Relaxed structures: Ba3YSb3

In Ba3YSb3, one Y atom in 4 was replaced by Ti or Hf. All runs used one cell of 28 atoms, in which the atoms and the lattice relaxed.

Ba3YSb3 (C2/c), relaxed in HSE06:
{"group": "C2/c", "cell": {"a": 10.671, "b": 13.691, "c": 8.631, "beta": 119.83}, "sites": [["Ba", "4a", 0, 0, 0], ["Ba", "8f", 0.169, 0.2927, 0.1972], ["Sb", "4e", 0, 0.2134, 0.75], ["Sb", "8f", 0.2011, 0.4316, 0.5706], ["Y", "4e", 0, 0.4414, 0.75]]}

Ba3YSb3 (C2/c), relaxed in HSEsol:
{"group": "C2/c", "cell": {"a": 10.53, "b": 13.539, "c": 8.548, "beta": 119.88}, "sites": [["Ba", "4a", 0, 0, 0], ["Ba", "8f", 0.1672, 0.2927, 0.1966], ["Sb", "4e", 0, 0.2126, 0.75], ["Sb", "8f", 0.2014, 0.4312, 0.571], ["Y", "4e", 0, 0.4409, 0.75]]}

Ti substituting for Y in Ba3YSb3 (C2/c), 1 in 4, spin-polarized, relaxed in r2SCAN:
28
Lattice="-1.0538 -6.7871 -7.4768 -1.0538 6.7871 -7.4768 10.6677 0 -0.0135" pbc="T T T"
Ba -2.088 0.018 -14.919
Ti 2.156 0.83 -13.089
Sb -0.668 0.945 -11.766
Ba 6.401 0.018 -11.26
Sb 2.882 -0.811 -10.808
Ba 7.378 -3.985 -9.754
Ba 2.033 2.771 -9.753
Sb 0.025 -3.896 -9.37
Y 0.007 -0.793 -9.346
Sb 5.341 2.891 -9.332
Ba 8.656 2.802 -8.962
Ba 3.333 -4.017 -8.949
Sb 7.759 -0.93 -8.029
Sb 2.484 5.976 -7.894
Ba 4.271 -0.031 -7.513
Sb 6.034 -5.842 -6.936
Sb 0.813 0.898 -6.92
Ba -0.098 -2.824 -6.012
Ba 5.214 4.022 -6.009
Sb 3.21 -3.071 -5.613
Y 8.544 0.791 -5.619
Sb 8.544 3.893 -5.619
Ba 6.518 -2.824 -5.214
Ba 1.206 4.022 -5.217
Sb 5.607 0.898 -4.305
Ba 2.149 -0.031 -3.712
Sb 9.329 -0.93 -3.21
Y 6.413 -0.793 -1.879

Ti substituting for Y in Ba3YSb3 (C2/c), 1 in 4, spin-polarized, relaxed in PBEsol:
28
Lattice="-1.0598 -6.6582 -7.3618 -1.0598 6.6582 -7.3618 10.4597 0 0.0247" pbc="T T T"
Ti 2.068 0.76 -12.874
Sb -0.62 0.927 -11.633
Ba 6.287 0.028 -11.053
Sb 2.796 -0.756 -10.648
Ba 7.172 -3.918 -9.573
Ba 1.947 2.75 -9.579
Sb -0.008 -3.841 -9.238
Y -0.021 -0.781 -9.204
Sb 5.203 2.817 -9.148
Ba 3.248 -3.908 -8.807
Ba 8.483 2.74 -8.788
Sb 7.581 -0.912 -7.894
Sb 2.399 5.902 -7.738
Ba 4.155 -0.05 -7.366
Ba 9.368 -6.63 -7.308
Sb 5.815 -5.731 -6.753
Sb 0.769 0.884 -6.804
Ba -0.132 -2.76 -5.936
Ba 5.075 3.93 -5.892
Sb 3.128 -3.044 -5.512
Y 8.357 0.78 -5.5
Sb 8.357 3.842 -5.5
Ba 6.387 -2.76 -5.088
Ba 1.18 3.93 -5.132
Sb 5.486 0.884 -4.22
Ba 2.1 -0.05 -3.658
Sb 9.133 -0.912 -3.106
Y 6.276 -0.781 -1.82

Ti substituting for Y in Ba3YSb3 (C2/c), 1 in 4, spin-polarized, relaxed in HSE06:
28
Lattice="-1.0524 -6.772 -7.4648 -1.0524 6.772 -7.4648 10.6415 0 -0.0117" pbc="T T T"
Ba -2.092 0.016 -14.898
Ti 2.149 0.842 -13.068
Sb -0.662 0.934 -11.749
Ba 6.39 0.016 -11.238
Sb 2.87 -0.809 -10.786
Ba 7.357 -3.976 -9.735
Ba 2.032 2.771 -9.731
Sb 0.019 -3.893 -9.349
Y 0.008 -0.796 -9.327
Sb 5.331 2.879 -9.321
Ba 3.318 -4.001 -8.94
Ba 8.635 2.796 -8.948
Sb 7.739 -0.927 -8.013
Sb 2.481 5.963 -7.885
Ba 4.26 -0.028 -7.497
Sb 6.012 -5.838 -6.922
Sb 0.807 0.899 -6.908
Ba -0.097 -2.823 -5.997
Ba 5.202 4.017 -6
Sb 3.201 -3.061 -5.603
Y 8.522 0.792 -5.609
Sb 8.522 3.886 -5.609
Ba 6.5 -2.823 -5.208
Ba 1.2 4.017 -5.206
Sb 5.595 0.899 -4.298
Ba 2.142 -0.028 -3.708
Sb 9.305 -0.927 -3.204
Y 6.395 -0.796 -1.879

Ti substituting for Y in Ba3YSb3 (C2/c), 1 in 4, spin-polarized, relaxed in HSEsol:
28
Lattice="-1.0297 -6.6957 -7.386 -1.0297 6.6957 -7.386 10.4984 0 -0.0238" pbc="T T T"
Ba -2.05 0.018 -14.739
Ti 2.135 0.835 -12.934
Sb -0.631 0.929 -11.633
Ba 6.32 0.018 -11.13
Sb 2.849 -0.798 -10.674
Ba 7.25 -3.934 -9.646
Ba 2.002 2.745 -9.632
Sb 0.027 -3.86 -9.257
Y 0.018 -0.793 -9.231
Sb 5.272 2.836 -9.226
Ba 3.298 -3.951 -8.851
Ba 8.548 2.762 -8.86
Sb 7.643 -0.923 -7.943
Sb 2.451 5.897 -7.809
Ba 4.208 -0.035 -7.425
Sb 5.93 -5.767 -6.85
Sb 0.805 0.893 -6.834
Ba -0.105 -2.789 -5.942
Ba 5.124 3.969 -5.945
Y 8.414 0.789 -5.56
Sb 8.414 3.853 -5.56
Sb 3.165 -3.015 -5.548
Ba 6.434 -2.789 -5.155
Ba 1.205 3.969 -5.152
Sb 5.524 0.893 -4.263
Ba 2.121 -0.035 -3.672
Sb 9.185 -0.923 -3.178
Y 6.311 -0.793 -1.866

Hf substituting for Y in Ba3YSb3 (C2/c), 1 in 4, relaxed in r2SCAN:
28
Lattice="-1.1004 -6.7956 -7.4726 -1.1004 6.7956 -7.4726 10.6846 0 0.0503" pbc="T T T"
Hf 2.081 0.784 -13.058
Sb -0.699 0.934 -11.79
Ba 6.387 0.017 -11.191
Sb 2.84 -0.81 -10.775
Ba 7.342 -3.995 -9.689
Ba 1.983 2.817 -9.695
Sb -0.022 -3.897 -9.357
Y -0.047 -0.791 -9.342
Sb 5.285 2.899 -9.287
Ba 3.28 -3.979 -8.948
Ba 8.605 2.8 -8.905
Sb 7.731 -0.923 -7.98
Sb 2.422 5.986 -7.869
Ba 4.245 -0.023 -7.459
Ba 9.56 -6.778 -7.402
Sb 5.962 -5.861 -6.854
Sb 0.767 0.893 -6.924
Ba -0.128 -2.81 -6.011
Ba 5.207 3.984 -5.964
Sb 3.181 -3.061 -5.586
Y 8.524 0.789 -5.561
Sb 8.524 3.901 -5.561
Ba 6.491 -2.81 -5.161
Ba 1.156 3.984 -5.207
Sb 5.596 0.893 -4.248
Ba 2.118 -0.023 -3.712
Sb 9.316 -0.923 -3.141
Y 6.41 -0.791 -1.829

Hf substituting for Y in Ba3YSb3 (C2/c), 1 in 4, relaxed in PBEsol:
28
Lattice="-1.0652 -6.6803 -7.3713 -1.0652 6.6803 -7.3713 10.4784 0 0.0297" pbc="T T T"
Hf 2.065 0.771 -12.889
Sb -0.669 0.93 -11.641
Ba 6.29 0.019 -11.054
Sb 2.812 -0.805 -10.621
Ba 7.196 -3.931 -9.585
Ba 1.94 2.773 -9.577
Sb -0.004 -3.848 -9.236
Y -0.032 -0.782 -9.218
Sb 5.2 2.832 -9.17
Ba 3.256 -3.907 -8.829
Ba 8.479 2.749 -8.791
Sb 7.593 -0.918 -7.897
Sb 2.384 5.875 -7.785
Ba 4.172 -0.029 -7.366
Ba 9.384 -6.661 -7.322
Sb 5.864 -5.75 -6.765
Sb 0.763 0.886 -6.824
Ba -0.137 -2.76 -5.941
Ba 5.094 3.919 -5.903
Sb 3.131 -2.991 -5.517
Y 8.37 0.779 -5.503
Sb 8.37 3.851 -5.503
Ba 6.398 -2.76 -5.093
Ba 1.167 3.919 -5.132
Sb 5.498 0.886 -4.211
Ba 2.089 -0.029 -3.669
Sb 9.147 -0.918 -3.108
Y 6.293 -0.782 -1.817

Hf substituting for Y in Ba3YSb3 (C2/c), 1 in 4, relaxed in HSE06:
28
Lattice="-1.1062 -6.7756 -7.4569 -1.1062 6.7756 -7.4569 10.6682 0 0.0609" pbc="T T T"
Hf 2.065 0.782 -13.027
Sb -0.706 0.924 -11.769
Ba 6.369 0.019 -11.158
Sb 2.827 -0.8 -10.74
Ba 7.321 -3.978 -9.654
Ba 1.977 2.808 -9.669
Sb -0.034 -3.888 -9.341
Y -0.056 -0.791 -9.324
Sb 5.27 2.888 -9.256
Ba 3.259 -3.967 -8.928
Ba 8.583 2.798 -8.881
Sb 7.716 -0.914 -7.955
Sb 2.409 5.976 -7.856
Ba 9.535 -6.757 -7.378
Ba 4.234 -0.024 -7.436
Sb 0.758 0.886 -6.906
Sb 5.941 -5.852 -6.827
Ba -0.132 -2.806 -5.996
Ba 5.198 3.968 -5.936
Sb 3.171 -3.048 -5.57
Y 8.505 0.788 -5.539
Sb 8.505 3.892 -5.539
Ba 1.144 3.968 -5.203
Ba 6.474 -2.806 -5.144
Sb 5.584 0.886 -4.234
Ba 2.108 -0.024 -3.703
Sb 9.294 -0.914 -3.124
Y 6.398 -0.791 -1.815
